Relaxed point defects in PdSeO3 (C2/m)

Each is one defect in a periodic cell, named by the atoms that it adds and removes. Nearby atoms may have rearranged, and its site needn't be the most stable one. Unless it was free, the lattice is the bulk crystal's, which may come from another functional.

One interstitial Al atom (AlO30Pd10Se10, charge +2, atomic moments summing to 0.8 μB), loosely relaxed in r2SCAN+rVV10:
51
Lattice="-6.4822 -3.5408 6.2665 -6.6813 -3.5408 -6.1984 3.1913 -7.0816 -6.2495" pbc="T T T"
O -2.617 -9.296 -10.536
Se -3.57 -10.669 -10.248
Se -6.625 -10.699 -8.428
Se -3.521 -7.101 -8.448
O -1.261 -9.401 -8.009
O -4.589 -8.353 -7.994
O -7.531 -12.033 -7.892
O -5.434 -10.735 -7.073
O -2.333 -7.161 -7.105
Pd -1.842 -5.406 -6.267
Pd -1.818 -8.861 -6.18
Pd -4.733 -9.047 -6.133
Pd -5.065 -5.419 -6.129
Pd -8.263 -12.375 -6.031
O 2.105 -7.059 -5.542
O -7.96 -10.549 -5.36
O -4.556 -7.217 -5.261
O -9.041 -8.365 -4.492
O -5.95 -11.91 -4.441
O -2.653 -5.606 -4.437
O 0.802 -4.917 -4.41
Se -6.546 -10.159 -4.321
O -4.497 -9.88 -4.274
O -2.231 -8.236 -4.317
O -5.838 -4.975 -4.334
Se -0.357 -3.812 -3.979
Se -3.369 -7.045 -3.916
Se -6.567 -7.198 -2.156
Se -3.474 -3.603 -2.219
Se -2.871 -10.22 -2.079
O -7.621 -5.909 -1.865
O -0.854 -5.775 -1.879
O -7.41 -8.61 -1.76
O -10.799 -9.223 -1.716
O -3.902 -8.965 -1.663
O -4.149 -5.027 -1.596
O -2.07 -3.473 -1.059
O -5.563 -7.055 -0.674
O -11.898 -7.095 -0.566
Pd -1.588 -1.679 -0.261
Pd -1.663 -5.266 -0.118
Pd -8.341 -5.461 -0.037
Pd -4.877 -8.783 0.056
Pd -5.082 -5.298 0.146
O -7.885 -7.219 0.875
O -4.591 -3.529 0.987
O -2.379 -2.094 1.523
O -6.127 -5.698 1.925
Se -3.193 -3.431 2.152
Al -7.437 -4.51 2.331
O -7.24 -4.522 4.146

One interstitial Al atom (AlO30Pd10Se10, charge +3), relaxed in HSE06:
51
Lattice="-6.4822 -3.5408 6.2665 -6.6813 -3.5408 -6.1984 3.1913 -7.0816 -6.2495" pbc="T T T"
O -2.481 -9.279 -10.656
Se -6.74 -10.542 -8.477
Se -3.335 -7.097 -8.482
O -4.253 -8.45 -8.099
O -5.494 -10.601 -7.208
O -2.187 -7.184 -7.121
Pd -1.832 -8.966 -6.302
Pd -5.098 -8.792 -6.349
Pd -8.244 -12.347 -6.169
Pd -1.716 -5.471 -6.233
Pd -4.946 -5.285 -6.241
Pd -8.26 -8.821 -6.134
O -4.522 -7.078 -5.499
O 2.049 -7.035 -5.359
O -7.627 -10.62 -5.317
O -5.014 -11.305 -4.576
O -5.937 -8.941 -4.467
O -2.933 -8.875 -4.546
O -5.731 -4.892 -4.461
O -9.076 -8.37 -4.352
O -2.311 -6.216 -4.42
O 0.835 -4.639 -4.403
Se -3.55 -7.258 -4.068
Se -6.498 -10.434 -4.023
Se -6.604 -3.533 -4.001
Se -6.66 -7.187 -2.203
Se -3.21 -3.594 -2.111
O -7.8 -5.985 -1.884
O -10.706 -9.277 -1.788
O -7.431 -8.608 -1.763
O -0.995 -8.32 -1.827
O -0.864 -5.621 -1.751
O -4.12 -4.968 -1.785
O -4.135 -2.232 -1.79
O -4.289 -9.347 -1.714
O -0.819 -1.445 -1.641
O -5.515 -7.093 -0.851
O -11.926 -7.03 -0.764
O -2.222 -3.543 -0.649
Pd -4.997 -5.35 -0.055
Pd -8.208 -5.279 -0.103
Pd -4.983 -8.808 0.078
Pd -1.684 -1.757 0.116
O -7.85 -7.097 0.835
O -4.721 -3.619 0.921
O -5.951 -5.526 1.748
Al -6.434 -3.685 1.658
O -2.63 -2.119 1.819
Se -6.778 -7.025 2.206
Se -3.273 -3.534 2.358
Se -6.501 -3.577 4.262

One interstitial Al atom (AlO30Pd10Se10, charge +2, atomic moments summing to 0.8 μB), loosely relaxed in HSE06:
51
Lattice="-6.4822 -3.5408 6.2665 -6.6813 -3.5408 -6.1984 3.1913 -7.0816 -6.2495" pbc="T T T"
O -2.647 -9.327 -10.529
Se -3.59 -10.691 -10.266
Se -6.662 -10.691 -8.368
Se -3.525 -7.115 -8.439
O -4.586 -8.341 -7.999
O -7.577 -12.005 -7.846
O -2.297 -7.169 -7.161
O -5.49 -10.719 -7.034
Pd -1.804 -5.413 -6.337
Pd -4.781 -9.029 -6.155
Pd -1.765 -8.863 -6.229
Pd -5.058 -5.411 -6.152
Pd -8.305 -12.39 -6.007
O 2.067 -7.042 -5.524
O -7.962 -10.586 -5.291
O -4.526 -7.217 -5.331
O -2.627 -5.642 -4.527
O -5.941 -11.999 -4.407
O -9.014 -8.345 -4.449
O -2.242 -8.25 -4.392
O -5.859 -4.967 -4.378
O 0.757 -4.857 -4.44
O -4.615 -9.893 -4.303
Se -6.67 -10.335 -4.13
Se -0.413 -3.776 -4.061
Se -3.359 -7.06 -4.011
Se -3.375 -3.634 -2.161
Se -2.884 -10.209 -2.06
Se -6.539 -7.135 -2.143
O -7.347 -8.563 -1.805
O -7.611 -5.881 -1.82
O -0.864 -5.777 -1.813
O -4.345 -2.339 -1.777
O -10.783 -9.237 -1.711
O -3.879 -8.956 -1.638
O -4.1 -5.028 -1.569
O -2.049 -3.485 -0.973
O -5.528 -7.03 -0.692
O -11.936 -7.093 -0.565
Pd -1.593 -1.668 -0.225
Pd -8.365 -5.444 -0.036
Pd -1.616 -5.268 -0.041
Pd -4.89 -8.768 0.052
Pd -5.053 -5.288 0.138
O -7.877 -7.214 0.778
O -4.508 -3.525 0.939
O -2.337 -2.111 1.554
O -6.197 -5.68 1.883
Se -3.194 -3.427 2.135
Al -7.454 -4.473 2.347
O -7.252 -4.48 4.154

One interstitial Al atom (AlO30Pd10Se10, charge +1), loosely relaxed in HSE06:
51
Lattice="-6.4822 -3.5408 6.2665 -6.6813 -3.5408 -6.1984 3.1913 -7.0816 -6.2495" pbc="T T T"
O -2.632 -9.241 -10.507
Se -3.565 -10.609 -10.252
Se -3.565 -7.123 -8.443
Se -6.577 -10.695 -8.344
O -1.166 -9.405 -8.017
O -4.567 -8.391 -7.999
O -7.573 -11.959 -7.848
O -2.355 -7.197 -7.16
O -5.437 -10.81 -7.011
Pd -1.735 -5.506 -6.318
Pd -4.862 -9.065 -6.169
Pd -1.839 -8.887 -6.229
Pd -5.09 -5.369 -6.141
Pd -8.222 -12.297 -5.972
O 2.076 -6.988 -5.5
O -7.719 -10.446 -5.32
O -4.622 -7.205 -5.338
O -9.07 -8.328 -4.499
O -2.594 -5.724 -4.53
O -5.03 -10.008 -4.372
O -2.46 -8.371 -4.393
O -5.82 -4.884 -4.352
O 0.975 -4.663 -4.401
Se -3.45 -7.069 -4.021
Se -6.825 -9.959 -3.88
Se -6.492 -7.164 -2.176
Se -3.382 -3.606 -2.188
Se -2.884 -10.237 -2.072
O -7.609 -5.953 -1.913
O -0.736 -5.739 -1.824
O -10.855 -9.265 -1.702
O -3.888 -8.974 -1.698
O -7.255 -8.611 -1.738
O -4.095 -4.99 -1.552
O -2.051 -3.429 -1.006
O -5.436 -6.988 -0.76
O -11.941 -7.029 -0.549
Pd -1.607 -1.626 -0.218
Pd -1.56 -5.218 -0.086
Pd -8.325 -5.654 -0.04
Pd -4.816 -8.698 0.05
Pd -5.074 -5.247 0.137
O -7.626 -7.354 0.689
O -4.544 -3.5 0.943
O -2.372 -2.082 1.543
O -8.991 -5.561 1.827
O -6.225 -5.574 1.894
Se -3.214 -3.409 2.124
Se -6.811 -7.241 2.207
Al -7.746 -4.576 2.401
O -7.293 -4.463 4.175

One interstitial N atom (NO30Pd10Se10, charge -3, atomic moments summing to 1.7 μB), loosely relaxed in r2SCAN+rVV10:
51
Lattice="-6.4822 -3.5408 6.2665 -6.6813 -3.5408 -6.1984 3.1913 -7.0816 -6.2495" pbc="T T T"
O -2.531 -9.31 -10.537
Se -3.52 -10.623 -10.097
Se -3.276 -6.906 -8.417
O -5.781 -10.468 -8.055
O -4.24 -8.232 -8.14
O -0.969 -9.185 -7.977
O -2.196 -7.025 -6.972
N -3.821 -10.602 -6.583
Pd -8.386 -12.42 -6.159
Pd -4.653 -9.056 -6.157
Pd -1.71 -8.812 -6.11
Pd -5.089 -5.275 -6.137
Pd -1.662 -5.293 -6.138
O -7.865 -10.642 -5.384
O 2.067 -7.11 -5.332
O -4.644 -7.032 -5.328
O -5.785 -9.328 -4.383
O -2.605 -5.622 -4.399
O -2.588 -8.355 -4.326
O -8.816 -8.302 -4.274
O 0.881 -5.061 -4.337
O -5.825 -4.926 -4.291
Se -6.731 -10.648 -3.964
Se -3.532 -6.98 -3.965
Se -0.551 -7.133 -2.578
Se -6.428 -7.178 -2.17
Se -3.34 -3.513 -2.179
O -1.195 -8.576 -1.854
O -1.586 -5.905 -1.888
O -4.267 -9.349 -1.818
O -7.391 -5.868 -1.814
O -4.382 -4.775 -1.755
O -10.675 -9.092 -1.667
O -7.313 -8.549 -1.687
O -5.283 -7.124 -0.755
O -2.181 -3.555 -0.805
O -12.102 -7.092 -0.708
Pd -1.729 -5.339 0.008
Pd -1.639 -1.782 0.045
Pd -4.876 -8.908 0.075
Pd -4.816 -5.36 0.152
Pd -7.666 -5.107 0.231
O -4.394 -3.546 1.047
O -7.602 -7.116 1.062
O -9.027 -4.925 1.87
O -2.377 -2.085 1.91
O -5.392 -5.931 2.031
Se -6.453 -7.219 2.395
Se -3.181 -3.497 2.371
Se -6.464 -3.576 4.036
O -7.356 -4.962 4.431

One interstitial N atom (NO30Pd10Se10, charge -1), loosely relaxed in r2SCAN+rVV10:
51
Lattice="-6.4822 -3.5408 6.2665 -6.6813 -3.5408 -6.1984 3.1913 -7.0816 -6.2495" pbc="T T T"
O -2.243 -9.412 -10.58
Se -3.26 -7.04 -8.409
O -5.284 -10.721 -8.229
O -4.187 -8.39 -8.059
O -0.925 -9.183 -7.943
N -4.976 -10.7 -6.998
O -2.193 -7.08 -6.961
Pd -8.267 -12.382 -6.192
Pd -4.932 -8.965 -6.216
Pd -5.018 -5.311 -6.231
Pd -8.276 -8.803 -6.13
Pd -1.741 -8.848 -6.134
Pd -1.687 -5.351 -6.104
O -7.746 -10.608 -5.377
O -4.614 -7.087 -5.428
O 2.146 -7.06 -5.228
O -5.723 -9.29 -4.361
O -2.631 -8.443 -4.38
O -2.642 -5.686 -4.37
O -5.748 -5.018 -4.385
O -8.893 -8.321 -4.256
O 0.896 -4.931 -4.254
Se -3.566 -7.069 -4.011
Se -6.659 -10.63 -3.943
Se -6.483 -3.582 -3.871
Se -0.634 -7.006 -2.687
Se -6.417 -7.224 -2.075
Se -3.245 -3.493 -2.102
O -1.408 -8.301 -1.914
O -1.158 -5.608 -1.869
O -10.659 -9.207 -1.756
O -4.229 -9.303 -1.683
O -7.412 -5.924 -1.733
O -4.252 -4.799 -1.706
O -0.855 -1.385 -1.707
O -7.268 -8.613 -1.611
O -11.954 -7.073 -0.778
O -5.29 -7.101 -0.671
O -2.147 -3.485 -0.68
Pd -8.078 -5.317 0.126
Pd -4.888 -5.303 0.145
Pd -1.614 -1.717 0.135
Pd -4.826 -8.854 0.192
O -7.684 -7.146 1.041
O -4.447 -3.531 1.009
O -8.931 -4.911 1.935
O -2.445 -2.069 1.938
O -5.591 -5.761 1.973
Se -6.525 -7.112 2.392
Se -3.247 -3.5 2.354
Se -6.48 -3.541 4.093

One interstitial N atom (NO30Pd10Se10, charge +1), loosely relaxed in r2SCAN+rVV10:
51
Lattice="-6.4822 -3.5408 6.2665 -6.6813 -3.5408 -6.1984 3.1913 -7.0816 -6.2495" pbc="T T T"
Se -3.447 -10.429 -10.25
Se -3.431 -6.927 -8.421
O -7.513 -11.895 -8.104
O -1.144 -9.393 -8.074
O -4.666 -8.031 -8.076
N -5.392 -10.234 -7.091
O -4.483 -11.034 -6.979
O -2.364 -7.228 -7.012
Pd -8.277 -12.258 -6.279
Pd -1.876 -9 -6.246
Pd -5.177 -8.605 -6.178
Pd -1.679 -5.556 -6.145
Pd -4.92 -5.111 -6.131
O -7.602 -10.532 -5.543
O 2.087 -7.036 -5.415
O -4.64 -6.897 -5.25
O -9.084 -12.581 -4.47
O -2.706 -8.608 -4.453
O -8.902 -8.304 -4.365
O 0.813 -4.936 -4.398
O -5.684 -9.29 -4.321
O -2.367 -5.933 -4.303
O -5.665 -4.686 -4.315
Se -6.661 -10.637 -4.009
Se -3.452 -7.176 -3.932
Se -0.129 -6.929 -2.483
Se -6.721 -7.335 -2.179
Se -3.308 -3.603 -2.204
O -0.982 -5.607 -1.896
O -4.192 -9.262 -1.787
O -7.981 -6.271 -1.772
O -4.102 -5.028 -1.758
O -10.541 -8.98 -1.664
O -7.32 -8.842 -1.701
O -5.579 -7.125 -0.818
O -11.93 -6.955 -0.78
O -2.161 -3.475 -0.816
Pd -4.963 -8.855 0.021
Pd -4.964 -5.396 0.009
Pd -1.594 -5.217 -0.016
Pd -1.637 -1.718 0.006
Pd -8.459 -5.673 0.065
O -4.463 -3.644 0.849
O -7.845 -7.327 1.002
O -5.785 -5.756 1.806
O -2.54 -2.05 1.758
O -8.943 -4.947 1.879
Se -3.298 -3.494 2.211
Se -6.599 -7.138 2.324
Se -6.426 -3.513 4.048
O -7.251 -4.913 4.503

One interstitial N atom (NO30Pd10Se10, atomic moments summing to 0.8 μB), loosely relaxed in r2SCAN+rVV10:
51
Lattice="-6.4822 -3.5408 6.2665 -6.6813 -3.5408 -6.1984 3.1913 -7.0816 -6.2495" pbc="T T T"
O -2.338 -9.336 -10.604
Se -3.242 -7.059 -8.403
O -5.344 -10.711 -8.275
O -4.148 -8.432 -8.063
O -0.953 -9.211 -7.916
N -5.154 -10.689 -7.007
O -2.19 -7.084 -6.944
Pd -8.286 -12.368 -6.184
Pd -4.918 -8.958 -6.238
Pd -4.993 -5.305 -6.242
Pd -1.748 -8.85 -6.108
Pd -8.298 -8.823 -6.125
Pd -1.701 -5.346 -6.102
O -7.768 -10.605 -5.361
O -4.585 -7.09 -5.447
O 2.117 -7.071 -5.228
O -5.712 -9.284 -4.387
O -5.703 -4.974 -4.4
O -8.939 -8.369 -4.285
O -2.601 -8.428 -4.337
O -2.598 -5.714 -4.334
O 0.83 -4.933 -4.271
Se -3.578 -7.071 -4.005
Se -6.646 -10.618 -3.948
Se -6.496 -3.571 -3.888
Se -0.604 -7.01 -2.693
Se -6.428 -7.202 -2.066
Se -3.251 -3.502 -2.085
O -1.174 -8.361 -1.881
O -10.671 -9.241 -1.769
O -1.01 -5.64 -1.808
O -4.18 -9.263 -1.665
O -7.39 -5.869 -1.734
O -4.193 -4.852 -1.683
O -0.861 -1.363 -1.685
O -7.307 -8.577 -1.614
O -11.931 -7.062 -0.772
O -5.304 -7.104 -0.664
O -2.127 -3.498 -0.687
Pd -8.098 -5.304 0.097
Pd -4.899 -5.308 0.148
Pd -1.613 -1.73 0.143
Pd -4.85 -8.858 0.193
O -7.699 -7.12 0.997
O -4.459 -3.539 1.01
O -8.924 -4.896 1.911
O -2.442 -2.101 1.933
O -5.63 -5.745 1.959
Se -3.257 -3.525 2.349
Se -6.566 -7.094 2.369
Se -6.473 -3.532 4.108

One interstitial N atom (NO30Pd10Se10, charge +1), loosely relaxed in HSE06:
51
Lattice="-6.4822 -3.5408 6.2665 -6.6813 -3.5408 -6.1984 3.1913 -7.0816 -6.2495" pbc="T T T"
Se -3.506 -10.519 -10.277
Se -6.761 -10.587 -8.602
Se -3.42 -7.016 -8.379
O -7.486 -11.97 -8.023
O -1.076 -9.351 -7.998
O -4.498 -8.248 -8.002
O -4.197 -10.924 -7.27
N -5.317 -10.401 -7.087
O -2.317 -7.162 -7.004
Pd -8.286 -12.339 -6.225
Pd -1.829 -8.922 -6.201
Pd -8.285 -8.823 -6.196
Pd -5.156 -8.722 -6.151
Pd -1.769 -5.415 -6.201
Pd -5.023 -5.214 -6.171
O -7.664 -10.601 -5.455
O 2.023 -7.056 -5.41
O -4.65 -6.977 -5.306
O -9.094 -12.706 -4.45
O -8.984 -8.366 -4.396
O -2.609 -8.448 -4.417
O -2.533 -5.761 -4.392
O 0.648 -4.931 -4.442
O -5.767 -4.78 -4.372
O -5.827 -9.192 -4.317
Se -6.641 -10.624 -4.014
Se -3.483 -7.08 -3.982
Se -6.643 -7.285 -2.156
Se -3.301 -3.58 -2.142
O -7.848 -6.16 -1.778
O -0.914 -5.726 -1.839
O -4.188 -9.251 -1.737
O -10.689 -9.144 -1.692
O -7.347 -8.733 -1.711
O -4.154 -4.963 -1.728
O -5.543 -7.108 -0.789
O -11.991 -7.013 -0.755
O -2.143 -3.529 -0.799
Pd -4.993 -8.855 0.042
Pd -8.201 -5.39 -0.006
Pd -4.965 -5.369 0.038
Pd -1.664 -1.747 0.018
O -7.888 -7.141 0.884
O -4.478 -3.606 0.868
O -5.774 -5.792 1.821
O -8.743 -4.76 1.811
O -2.509 -2.132 1.781
Se -3.318 -3.54 2.204
Se -6.705 -7.109 2.253
Se -6.461 -3.51 4.094
O -7.34 -4.874 4.511

One interstitial N atom (NO30Pd10Se10, atomic moments summing to 0.8 μB), loosely relaxed in HSE06:
51
Lattice="-6.4822 -3.5408 6.2665 -6.6813 -3.5408 -6.1984 3.1913 -7.0816 -6.2495" pbc="T T T"
O -2.366 -9.339 -10.635
Se -3.238 -7.078 -8.361
O -5.427 -10.702 -8.238
O -4.147 -8.433 -8.017
O -0.939 -9.243 -7.9
N -5.24 -10.679 -6.95
O -2.186 -7.091 -6.934
Pd -8.284 -12.369 -6.197
Pd -4.942 -8.942 -6.22
Pd -4.982 -5.308 -6.236
Pd -1.733 -8.856 -6.112
Pd -8.281 -8.821 -6.14
Pd -1.705 -5.345 -6.099
O -7.773 -10.608 -5.376
O -4.568 -7.088 -5.443
O 2.121 -7.071 -5.251
O -5.738 -9.295 -4.397
O -2.597 -8.434 -4.362
O -5.701 -4.94 -4.419
O -8.944 -8.37 -4.319
O -2.572 -5.758 -4.34
O 0.823 -4.903 -4.297
Se -6.675 -10.616 -3.98
Se -3.556 -7.09 -4.025
Se -6.513 -3.562 -3.927
Se -0.511 -7.016 -2.658
Se -3.227 -3.51 -2.064
Se -6.437 -7.176 -2.032
O -1.158 -8.333 -1.877
O -0.99 -5.666 -1.808
O -10.662 -9.274 -1.745
O -7.383 -5.848 -1.696
O -4.156 -4.848 -1.663
O -0.851 -1.341 -1.669
O -4.171 -9.278 -1.643
O -7.333 -8.526 -1.598
O -11.931 -7.064 -0.767
O -5.328 -7.099 -0.653
O -2.104 -3.499 -0.697
Pd -8.122 -5.302 0.11
Pd -4.889 -5.311 0.142
Pd -1.606 -1.735 0.136
Pd -4.864 -8.858 0.185
O -7.708 -7.116 0.987
O -4.427 -3.544 0.979
O -5.651 -5.748 1.926
O -8.945 -4.876 1.898
O -2.428 -2.136 1.911
Se -6.578 -7.083 2.335
Se -3.254 -3.541 2.306
Se -6.46 -3.526 4.138

One interstitial N atom (NO30Pd10Se10, charge -1), loosely relaxed in HSE06:
51
Lattice="-6.4822 -3.5408 6.2665 -6.6813 -3.5408 -6.1984 3.1913 -7.0816 -6.2495" pbc="T T T"
O -2.404 -9.286 -10.625
Se -3.259 -7.03 -8.366
O -5.321 -10.699 -8.289
O -4.211 -8.348 -8.074
O -0.968 -9.264 -7.905
N -4.864 -10.691 -7.05
O -2.23 -7.106 -6.918
Pd -8.273 -12.348 -6.185
Pd -4.954 -8.959 -6.239
Pd -4.981 -5.278 -6.196
Pd -1.781 -8.874 -6.117
Pd -8.267 -8.805 -6.132
Pd -1.708 -5.384 -6.07
O -7.784 -10.589 -5.371
O -4.622 -7.059 -5.385
O 2.128 -7.061 -5.259
O -5.759 -9.308 -4.383
O -2.625 -8.444 -4.362
O -5.687 -4.887 -4.377
O -8.963 -8.353 -4.311
O -2.593 -5.763 -4.316
O 0.859 -4.893 -4.312
Se -6.696 -10.619 -3.958
Se -3.575 -7.097 -4.002
Se -6.531 -3.518 -3.905
Se -0.446 -7.015 -2.618
Se -6.476 -7.253 -2.058
Se -3.234 -3.515 -2.069
O -1.125 -8.339 -1.855
O -7.512 -6.002 -1.761
O -0.931 -5.651 -1.773
O -4.156 -9.272 -1.664
O -10.656 -9.212 -1.714
O -4.141 -4.866 -1.664
O -0.827 -1.329 -1.681
O -7.282 -8.644 -1.567
O -5.357 -7.101 -0.676
O -11.927 -7.044 -0.747
O -2.098 -3.485 -0.709
Pd -8.155 -5.308 0.085
Pd -4.919 -5.317 0.128
Pd -1.597 -1.722 0.12
Pd -4.855 -8.849 0.168
O -7.739 -7.165 1.035
O -4.442 -3.552 0.971
O -5.679 -5.75 1.912
O -8.989 -4.883 1.905
O -2.441 -2.122 1.879
Se -6.582 -7.103 2.336
Se -3.27 -3.518 2.296
Se -6.428 -3.514 4.137

One interstitial N atom (NO30Pd10Se10, charge -3, atomic moments summing to 1.7 μB), relaxed in HSE06:
51
Lattice="-6.4822 -3.5408 6.2665 -6.6813 -3.5408 -6.1984 3.1913 -7.0816 -6.2495" pbc="T T T"
O -2.541 -9.25 -10.648
Se -3.492 -10.549 -10.147
O -5.684 -10.492 -8.404
Se -3.327 -6.942 -8.387
O -7.696 -12.148 -8.082
O -4.201 -8.316 -8.113
O -2.287 -6.986 -6.995
N -4.012 -10.624 -6.591
Pd -8.285 -12.412 -6.224
Pd -4.71 -9.011 -6.154
Pd -8.249 -8.897 -6.234
Pd -5.124 -5.268 -6.171
Pd -1.766 -8.865 -6.058
Pd -1.771 -5.297 -6.124
O -7.653 -10.662 -5.491
O -4.757 -7.013 -5.352
O 2.056 -7.084 -5.331
O -2.728 -5.631 -4.416
O 0.813 -4.991 -4.36
O -5.735 -9.331 -4.332
O -8.643 -8.353 -4.331
O -5.798 -4.832 -4.325
O -2.772 -8.309 -4.207
Se -6.698 -10.639 -3.982
Se -3.684 -6.945 -3.959
Se -9.726 -7.151 -3.849
Se -0.521 -7.174 -2.708
Se -3.285 -10.586 -2.169
Se -6.443 -7.154 -2.081
Se -3.242 -3.56 -2.114
O -1.446 -5.942 -1.913
O -7.385 -5.84 -1.762
O -4.225 -9.273 -1.723
O -10.832 -9.194 -1.704
O -4.043 -2.163 -1.746
O -7.334 -8.501 -1.611
O -4.24 -4.818 -1.605
O -2.066 -3.553 -0.774
O -12.069 -7.062 -0.739
O -5.347 -7.096 -0.675
Pd -4.91 -8.88 0.112
Pd -1.607 -1.77 0.059
Pd -4.85 -5.365 0.222
Pd -7.861 -5.16 0.188
O -7.732 -7.152 1.077
O -4.311 -3.675 1.17
O -2.316 -2.174 1.863
O -5.585 -5.881 2.005
O -8.914 -4.868 1.958
Se -6.574 -7.198 2.364
O -7.379 -4.859 4.497

One interstitial Ni atom (NiO30Pd10Se10, charge +2, atomic moments summing to 2 μB), loosely relaxed in r2SCAN+rVV10:
51
Lattice="-6.4822 -3.5408 6.2665 -6.6813 -3.5408 -6.1984 3.1913 -7.0816 -6.2495" pbc="T T T"
Se -3.452 -10.584 -10.232
Se -6.661 -10.543 -8.463
Se -3.342 -7.061 -8.477
O -1.031 -9.306 -8.066
O -4.257 -8.421 -8.053
O -7.557 -11.909 -8.016
O -5.439 -10.566 -7.131
O -2.16 -7.107 -7.114
Pd -1.8 -8.888 -6.258
Pd -8.26 -12.336 -6.185
Pd -8.286 -8.816 -6.162
Pd -5.019 -8.79 -6.246
Pd -4.97 -5.265 -6.223
O 2.037 -7.055 -5.393
O -4.516 -7.033 -5.416
O -7.694 -10.599 -5.33
O -9.037 -12.754 -4.394
O -5.265 -11.589 -4.449
O -5.85 -9.038 -4.394
O -2.638 -8.551 -4.44
O -9.108 -8.398 -4.376
O -2.366 -5.827 -4.431
O -5.722 -4.856 -4.412
O 0.78 -4.829 -4.428
Se -6.581 -10.487 -3.966
Se -3.416 -7.081 -4.011
Se -6.595 -7.114 -2.256
Se -3.262 -3.565 -2.178
O -7.62 -5.811 -1.881
O -4.25 -9.289 -1.788
O -10.717 -9.227 -1.779
O -7.455 -8.509 -1.84
O -0.85 -5.632 -1.777
O -4.14 -4.964 -1.808
O -0.809 -1.427 -1.73
O -5.461 -7.098 -0.858
O -11.928 -7.021 -0.757
O -2.219 -3.529 -0.719
Pd -8.192 -5.264 -0.065
Pd -8.205 -8.886 -0.012
Pd -4.969 -8.843 0.028
Pd -4.945 -5.358 -0.028
Pd -1.662 -1.753 0.05
O -7.823 -7.063 0.829
O -4.7 -3.581 0.919
Ni -6.584 -3.846 1.61
O -5.796 -5.683 1.808
O -2.568 -2.116 1.792
Se -6.726 -7.107 2.23
Se -3.314 -3.52 2.311
Se -6.473 -3.545 4.159

One interstitial Ni atom (NiO30Pd10Se10, charge +4, atomic moments summing to 3.9 μB), loosely relaxed in r2SCAN+rVV10:
51
Lattice="-6.4822 -3.5408 6.2665 -6.6813 -3.5408 -6.1984 3.1913 -7.0816 -6.2495" pbc="T T T"
Se -3.536 -10.567 -10.265
Se -6.568 -10.627 -8.417
Se -3.425 -7.045 -8.448
O -0.995 -9.309 -8.148
O -7.467 -11.985 -7.977
O -4.386 -8.351 -7.959
O -2.19 -7.078 -7.122
O -5.348 -10.612 -6.974
Pd -1.689 -8.84 -6.339
Pd -8.36 -12.353 -6.217
Pd -1.754 -5.33 -6.242
Pd -4.961 -5.241 -6.174
Pd -5.103 -8.765 -6.131
O -7.814 -10.612 -5.4
O 2 -7.149 -5.449
O -4.544 -7.019 -5.318
O -9.229 -12.677 -4.457
O -9.226 -8.474 -4.461
O -2.454 -8.48 -4.514
O 0.717 -5.032 -4.489
O -2.394 -5.77 -4.395
O -5.723 -4.795 -4.387
O -5.859 -9.211 -4.349
Se -3.327 -7.123 -3.989
Se -6.747 -10.602 -3.944
Se -3.254 -3.596 -2.273
Se -6.659 -7.076 -2.223
O -4.139 -4.987 -1.865
O -4.272 -9.412 -1.825
O -7.595 -8.428 -1.819
O -0.765 -5.723 -1.755
O -0.767 -1.528 -1.757
O -10.708 -9.167 -1.724
O -7.531 -5.719 -1.698
O -5.443 -7.182 -0.893
O -11.996 -7.055 -0.761
O -2.184 -3.586 -0.819
Pd -4.887 -5.436 -0.08
Pd -5.028 -8.961 -0.037
Pd -1.657 -5.328 -0.01
Ni -6.591 -3.56 0.019
Pd -1.638 -1.848 0.003
Pd -8.304 -5.36 0.124
O -4.644 -3.587 0.763
O -7.803 -7.123 0.905
O -5.608 -5.848 1.746
O -2.526 -2.212 1.766
O -9.004 -4.889 1.932
Se -6.571 -7.155 2.233
Se -3.423 -3.572 2.206
Se -6.457 -3.639 4.054

One interstitial Ni atom (NiO30Pd10Se10, atomic moments summing to 2 μB), loosely relaxed in r2SCAN+rVV10:
51
Lattice="-6.4822 -3.5408 6.2665 -6.6813 -3.5408 -6.1984 3.1913 -7.0816 -6.2495" pbc="T T T"
O -2.581 -9.226 -10.62
Se -3.478 -10.601 -10.204
Se -6.72 -10.55 -8.471
Se -3.373 -7.053 -8.509
O -4.333 -8.391 -8.121
O -7.641 -11.902 -8.023
O -5.506 -10.568 -7.158
O -2.21 -7.157 -7.139
Pd -1.822 -8.938 -6.284
Pd -5.065 -8.773 -6.289
Pd -1.713 -5.414 -6.256
Pd -8.271 -12.35 -6.151
Pd -4.939 -5.245 -6.187
Pd -8.302 -8.828 -6.144
O 2.032 -7.083 -5.377
O -4.507 -7.033 -5.411
O -7.728 -10.6 -5.295
O -5.231 -11.536 -4.454
O -2.728 -8.667 -4.468
O -5.899 -9.007 -4.407
O -2.27 -5.996 -4.377
O -5.718 -4.857 -4.371
O 0.829 -4.829 -4.422
O -9.093 -8.403 -4.343
Se -6.56 -10.483 -3.958
Se -3.432 -7.161 -3.997
Se -6.631 -7.156 -2.282
Se -3.245 -3.597 -2.198
O -7.507 -8.54 -1.856
O -7.679 -5.875 -1.925
O -4.203 -2.25 -1.854
O -4.273 -9.365 -1.818
O -10.726 -9.212 -1.777
O -0.918 -5.639 -1.782
O -4.146 -4.978 -1.827
O -0.786 -1.464 -1.727
O -5.484 -7.132 -0.881
O -11.919 -7.024 -0.703
O -2.227 -3.545 -0.721
Pd -8.212 -5.296 -0.074
Pd -4.982 -8.873 0.009
Pd -4.968 -5.384 -0.021
Pd -1.66 -1.774 0.051
O -7.824 -7.116 0.847
O -4.651 -3.606 0.933
Ni -6.565 -3.747 1.682
O -5.817 -5.693 1.81
O -2.55 -2.124 1.807
Se -6.708 -7.119 2.234
Se -3.326 -3.525 2.312
Se -6.433 -3.59 4.107
